Relaxed crystal structures

Cs2CrH5 (P4/mmm), relaxed in r2SCAN:
{"group": "P4/mmm", "cell": {"a": 6.651, "c": 3.775}, "sites": [["Cs", "2e", 0, 0.5, 0.5], ["Cr", "1a", 0, 0, 0], ["H", "1b", 0, 0, 0.5], ["H", "4j", 0.185, 0.185, 0]]}

Mg2CrH6 (C2/c), relaxed in r2SCAN:
{"group": "C2/c", "cell": {"a": 8.211, "b": 4.887, "c": 8.386, "beta": 111.88}, "sites": [["Mg", "8f", 0.1198, 0.2386, 0.606], ["Cr", "4c", 0.25, 0.25, 0], ["H", "8f", 0.0957, 0.491, 0.9181], ["H", "8f", 0.101, 0.0064, 0.9053], ["H", "8f", 0.1926, 0.204, 0.1732]]}

Cs6Si43H6 (R32), relaxed in r2SCAN:
{"group": "R32", "cell": {"a": 14.776, "c": 18.158}, "sites": [["Cs", "9d", 0.243, 0, 0], ["Cs", "9e", 0.7411, 0, 0.5], ["Si", "9e", 0.2479, 0, 0.5], ["Si", "6c", 0, 0, 0.9321], ["Si", "6c", 0, 0, 0.5646], ["Si", "18f", 0.7535, 0.8793, 0.8046], ["Si", "18f", 0.2438, 0.1261, 0.686], ["Si", "18f", 0.8686, 0.0267, 0.8777], ["Si", "18f", 0.0646, 0.8218, 0.6824], ["Si", "18f", 0.9434, 0.1858, 0.8048], ["Si", "18f", 0.1392, 0.9805, 0.6103], ["H", "18f", 0.8072, 0.0379, 0.94]]}

Cs6Sn43H6 (R32), relaxed in r2SCAN:
{"group": "R32", "cell": {"a": 17.3, "c": 21.554}, "sites": [["Cs", "9d", 0.2473, 0, 0], ["Cs", "9e", 0.7453, 0, 0.5], ["Sn", "9e", 0.246, 0, 0.5], ["Sn", "6c", 0, 0, 0.9332], ["Sn", "6c", 0, 0, 0.5655], ["Sn", "18f", 0.7501, 0.883, 0.8006], ["Sn", "18f", 0.242, 0.1228, 0.685], ["Sn", "18f", 0.8676, 0.0293, 0.878], ["Sn", "18f", 0.0636, 0.7949, 0.6767], ["Sn", "18f", 0.9461, 0.1883, 0.8047], ["Sn", "18f", 0.1362, 0.9681, 0.611], ["H", "18f", 0.8083, 0.0458, 0.9377]]}

CsSi8H (P21/m), relaxed in r2SCAN:
{"group": "P2_1/m", "cell": {"a": 6.706, "b": 3.878, "c": 16.605, "beta": 97.74}, "sites": [["Cs", "2e", 0.7474, 0.75, 0.4989], ["Si", "2e", 0.7733, 0.25, 0.0727], ["Si", "2e", 0.2743, 0.75, 0.0706], ["Si", "2e", 0.6223, 0.75, 0.1197], ["Si", "2e", 0.1237, 0.25, 0.1179], ["Si", "2e", 0.6577, 0.75, 0.263], ["Si", "2e", 0.1836, 0.25, 0.2614], ["Si", "2e", 0.527, 0.25, 0.3218], ["Si", "2e", 0.0128, 0.75, 0.2984], ["H", "2e", 0.0497, 0.75, 0.3916]]}

CsSi8H (P21/m), relaxed in HSEsol:
{"group": "P2_1/m", "cell": {"a": 6.662, "b": 3.86, "c": 16.429, "beta": 97.75}, "sites": [["Cs", "2e", 0.7471, 0.75, 0.4989], ["Si", "2e", 0.7736, 0.25, 0.0733], ["Si", "2e", 0.2743, 0.75, 0.0708], ["Si", "2e", 0.6225, 0.75, 0.1203], ["Si", "2e", 0.1243, 0.25, 0.1185], ["Si", "2e", 0.6579, 0.75, 0.2642], ["Si", "2e", 0.1852, 0.25, 0.2628], ["Si", "2e", 0.5286, 0.25, 0.3238], ["Si", "2e", 0.0136, 0.75, 0.2998], ["H", "2e", 0.0504, 0.75, 0.3941]]}

CsGe8H (P21/m), relaxed in r2SCAN:
{"group": "P2_1/m", "cell": {"a": 6.992, "b": 4.044, "c": 17.019, "beta": 97.94}, "sites": [["Cs", "2e", 0.7501, 0.75, 0.5017], ["Ge", "2e", 0.7747, 0.25, 0.0745], ["Ge", "2e", 0.2742, 0.75, 0.0714], ["Ge", "2e", 0.6225, 0.75, 0.1216], ["Ge", "2e", 0.1258, 0.25, 0.1204], ["Ge", "2e", 0.6561, 0.75, 0.2672], ["Ge", "2e", 0.1885, 0.25, 0.2664], ["Ge", "2e", 0.5328, 0.25, 0.3313], ["Ge", "2e", 0.0129, 0.75, 0.302], ["H", "2e", 0.0482, 0.75, 0.3971]]}

Cs2Ge11 (Ama2), no spin, relaxed in r2SCAN:
{"group": "Ama2", "cell": {"a": 10.85, "b": 15.427, "c": 15.391}, "sites": [["Cs", "4a", 0, 0, 0], ["Cs", "4b", 0.25, 0.1237, 0.3659], ["Cs", "4b", 0.25, 0.2501, 0.7461], ["Cs", "4b", 0.25, 0.3713, 0.1212], ["Ge", "4a", 0, 0, 0.4951], ["Ge", "4b", 0.25, 0.0392, 0.8412], ["Ge", "4b", 0.25, 0.1478, 0.9748], ["Ge", "4b", 0.25, 0.3427, 0.5367], ["Ge", "4b", 0.25, 0.3747, 0.3719], ["Ge", "4b", 0.25, 0.4748, 0.6455], ["Ge", "8c", 0.0535, 0.3082, 0.3055], ["Ge", "8c", 0.0612, 0.2504, 0.5644], ["Ge", "8c", 0.065, 0.4324, 0.7413], ["Ge", "8c", 0.0656, 0.0644, 0.7463], ["Ge", "8c", 0.0702, 0.2465, 0.933], ["Ge", "8c", 0.0767, 0.1883, 0.184], ["Ge", "8c", 0.128, 0.4018, 0.8967], ["Ge", "8c", 0.1294, 0.097, 0.5923]]}

CsGe8H (P21/m), relaxed in r2SCAN:
{"group": "P2_1/m", "cell": {"a": 7.005, "b": 4.052, "c": 16.706, "beta": 90.1}, "sites": [["Cs", "2e", 0.749, 0.75, 0.5], ["Ge", "2e", 0.7498, 0.75, 0.0722], ["Ge", "2e", 0.2507, 0.25, 0.0751], ["Ge", "2e", 0.9153, 0.25, 0.1212], ["Ge", "2e", 0.4186, 0.75, 0.1227], ["Ge", "2e", 0.9026, 0.25, 0.2688], ["Ge", "2e", 0.4345, 0.75, 0.2699], ["Ge", "2e", 0.5809, 0.25, 0.3334], ["Ge", "2e", 0.0894, 0.75, 0.3044], ["H", "2e", 0.0843, 0.75, 0.4001]]}

CsGe8H (P2/m), relaxed in r2SCAN:
{"group": "P2/m", "cell": {"a": 7.936, "b": 4.041, "c": 15.028, "beta": 98.34}, "sites": [["Cs", "2n", 0.7536, 0.5, 0.5406], ["Ge", "2m", 0.1331, 0, 0.0553], ["Ge", "2m", 0.6429, 0, 0.041], ["Ge", "2n", 0.1675, 0.5, 0.1525], ["Ge", "2n", 0.6636, 0.5, 0.1325], ["Ge", "2n", 0.459, 0.5, 0.2396], ["Ge", "2n", 0.925, 0.5, 0.2399], ["Ge", "2m", 0.5339, 0, 0.3381], ["Ge", "2m", 0.8463, 0, 0.3196], ["H", "2m", 0.9529, 0, 0.4182]]}

CsSi8H (P2/m), relaxed in r2SCAN:
{"group": "P2/m", "cell": {"a": 7.628, "b": 3.879, "c": 14.676, "beta": 98.26}, "sites": [["Cs", "2n", 0.7528, 0.5, 0.5391], ["Si", "2m", 0.1322, 0, 0.0548], ["Si", "2m", 0.6435, 0, 0.0394], ["Si", "2n", 0.1638, 0.5, 0.1503], ["Si", "2n", 0.6619, 0.5, 0.1293], ["Si", "2n", 0.4565, 0.5, 0.2333], ["Si", "2n", 0.9214, 0.5, 0.2358], ["Si", "2m", 0.5333, 0, 0.327], ["Si", "2m", 0.8431, 0, 0.3136], ["H", "2m", 0.9474, 0, 0.4112]]}

CsSi8H (P21/m), relaxed in r2SCAN:
{"group": "P2_1/m", "cell": {"a": 7.634, "b": 7.752, "c": 14.648, "beta": 97.77}, "sites": [["Cs", "4f", 0.7589, -0.0003, 0.5394], ["Si", "2e", 0.1293, 0.25, 0.0547], ["Si", "2e", 0.1341, 0.75, 0.055], ["Si", "2e", 0.6413, 0.25, 0.0396], ["Si", "2e", 0.6439, 0.75, 0.0391], ["Si", "4f", 0.1588, 0.0001, 0.1507], ["Si", "4f", 0.6648, -0.0003, 0.1293], ["Si", "4f", 0.4527, 0.0086, 0.2314], ["Si", "4f", 0.918, 0.9913, 0.2378], ["Si", "2e", 0.5384, 0.25, 0.3296], ["Si", "2e", 0.8484, 0.25, 0.3123], ["Si", "2e", 0.8749, 0.75, 0.3341], ["Si", "2e", 0.5557, 0.75, 0.3084], ["H", "2e", 0.9464, 0.25, 0.411], ["H", "2e", 0.5009, 0.75, 0.4055]]}

CsSi8H (P21/m), relaxed in r2SCAN:
{"group": "P2_1/m", "cell": {"a": 7.651, "b": 3.876, "c": 29.267, "beta": 98.04}, "sites": [["Cs", "2e", 0.3532, 0.75, 0.2226], ["Cs", "2e", 0.8464, 0.75, 0.1829], ["Si", "2e", 0.7692, 0.75, 0.0316], ["Si", "2e", 0.2533, 0.75, 0.0149], ["Si", "2e", 0.0607, 0.75, 0.071], ["Si", "2e", 0.5142, 0.75, 0.069], ["Si", "2e", 0.137, 0.25, 0.1176], ["Si", "2e", 0.4418, 0.25, 0.109], ["Si", "2e", 0.0635, 0.25, 0.2883], ["Si", "2e", 0.7568, 0.25, 0.297], ["Si", "2e", 0.1428, 0.75, 0.3349], ["Si", "2e", 0.6821, 0.75, 0.3368], ["Si", "2e", 0.4318, 0.75, 0.3771], ["Si", "2e", 0.9456, 0.75, 0.3891], ["Si", "2e", 0.4603, 0.25, 0.4248], ["Si", "2e", 0.9646, 0.25, 0.4345], ["Si", "2e", 0.2491, 0.25, 0.4766], ["Si", "2e", 0.7259, 0.25, 0.4768], ["H", "2e", 0.5517, 0.25, 0.1571], ["H", "2e", 0.6495, 0.25, 0.2486]]}
